Relaxed surfaces of ISnTe2Sb (P321)

Miller indices refer to the conventional cell with roughly a = 11.5 Å, c = 21.9 Å. A slab's termination, or an adsorbate's site, needn't be the most stable one. Unless it was free, the lattice is the bulk crystal's, which may come from another functional.

A (0001) slab (14 I, 14 Sb, 14 Sn and 28 Te atoms), relaxed in r2SCAN+rVV10:
70
Lattice="11.4953 0 0 -5.7477 9.9552 0 0 0 32.7541" pbc="T T F"
I 0.808 2.368 7.143
I -4.1 8.072 7.143
I 3.293 9.47 7.143
I 4.935 0.959 7.154
I 8.198 3.794 7.154
I 4.111 5.203 7.154
I 0 6.637 7.157
Sn 2.468 0.466 9.103
Sn 9.857 1.904 9.103
Sn 5.748 3.318 9.09
Sn 1.628 4.735 9.114
Sn -2.461 6.178 9.114
Sn 4.917 7.585 9.103
Sn 0.833 8.998 9.114
Te 0 0 10.982
Te 7.396 1.425 10.993
Te 3.284 2.838 10.993
Te -0.84 4.274 10.968
Te 6.563 5.693 10.993
Te 2.466 7.091 10.968
Te -1.627 8.546 10.968
Sb 0.821 2.382 12.945
Sb -4.095 8.053 12.945
Sb 3.274 9.475 12.945
Sb 4.928 0.956 12.979
Sb 8.203 3.79 12.979
Sb 4.111 5.209 12.979
Sb 0 6.637 13.003
Te 2.45 0.516 14.581
Te 9.823 1.864 14.581
Te 5.748 3.318 14.641
Te 1.621 4.748 14.632
Te -2.446 6.177 14.632
Te 4.969 7.575 14.581
Te 0.825 8.985 14.632
Te 6.573 0.97 18.122
Te 3.302 3.778 18.122
Te 7.369 5.207 18.122
Te 0 6.637 18.113
Te -0.778 2.38 18.173
Te 4.076 8.091 18.173
Te -3.298 9.439 18.173
Sb 9.022 0.48 19.809
Sb 1.653 1.902 19.809
Sb 5.748 3.318 19.751
Sb -1.636 4.746 19.775
Sb 2.456 6.165 19.775
Sb 6.568 7.573 19.809
Sb -0.82 8.999 19.775
Te 0 0 21.773
Te 4.121 1.41 21.786
Te 8.214 2.864 21.786
Te 0.815 4.263 21.762
Te 4.908 5.682 21.786
Te -2.464 7.118 21.762
Te 1.648 8.53 21.762
Sn 6.581 0.957 23.64
Sn 3.286 3.777 23.64
Sn 7.376 5.221 23.64
Sn -0.83 2.371 23.651
Sn 0 6.637 23.664
Sn 4.11 8.051 23.651
Sn -3.28 9.489 23.651
I 9.04 0.485 25.611
I 1.647 1.884 25.611
I 5.748 3.318 25.597
I -1.637 4.753 25.6
I 2.45 6.161 25.6
I 6.555 7.587 25.611
I -0.813 8.997 25.6

A (0001) slab (14 I, 14 Sb, 14 Sn and 28 Te atoms), relaxed in r2SCAN+rVV10:
70
Lattice="11.4953 0 0 -5.7477 9.9552 0 0 0 32.8894" pbc="T T F"
Te 6.563 0.947 7.165
Te -0.819 2.366 7.166
Te 3.286 3.798 7.165
Te 7.393 5.21 7.165
Te 0 6.637 7.165
Te 4.108 8.063 7.166
Te -3.289 9.482 7.166
Sb 9.026 0.465 8.805
Sb 1.637 1.907 8.805
Sb 5.748 3.318 8.787
Sb -1.633 4.736 8.804
Sb 2.462 6.173 8.804
Sb 6.58 7.584 8.805
Sb -0.83 9.001 8.804
Te 0 0 10.791
Te 4.099 1.425 10.797
Te 8.212 2.837 10.797
Te 0.833 4.276 10.782
Te 4.933 5.693 10.797
Te -2.461 7.095 10.782
Te 1.628 8.539 10.782
Sn -0.817 2.382 12.645
Sn 4.094 8.057 12.645
Sn -3.277 9.472 12.645
Sn 6.562 0.955 12.67
Sn 3.294 3.795 12.67
Sn 7.387 5.205 12.67
Sn 0 6.637 12.706
I 9.039 0.526 14.587
I 1.683 1.864 14.587
I 5.748 3.318 14.65
I -1.615 4.75 14.643
I 2.442 6.181 14.643
I 6.52 7.565 14.587
I -0.826 8.979 14.643
I 4.922 0.976 18.246
I 8.189 3.774 18.246
I 4.132 5.205 18.246
I 0 6.637 18.24
I 0.773 2.39 18.302
I -4.064 8.091 18.302
I 3.292 9.429 18.302
Sn 2.471 0.483 20.245
Sn 9.841 1.898 20.245
Sn 5.748 3.318 20.184
Sn 1.64 4.75 20.219
Sn -2.454 6.16 20.219
Sn 4.931 7.574 20.245
Sn 0.814 9 20.219
Te 0 0 22.098
Te 7.375 1.416 22.107
Te 3.287 2.86 22.107
Te -0.815 4.262 22.092
Te 6.581 5.679 22.107
Te 2.464 7.118 22.092
Te -1.649 8.53 22.092
Sb 4.918 0.954 24.086
Sb 0.832 2.371 24.085
Sb 8.21 3.782 24.086
Sb 4.115 5.219 24.086
Sb 0 6.637 24.103
Sb -4.11 8.049 24.085
Sb 3.278 9.491 24.085
Te 2.459 0.474 25.723
Te 9.856 1.893 25.723
Te 5.748 3.318 25.724
Te 1.646 4.745 25.724
Te -2.461 6.158 25.724
Te 4.928 7.589 25.723
Te 0.816 9.008 25.724
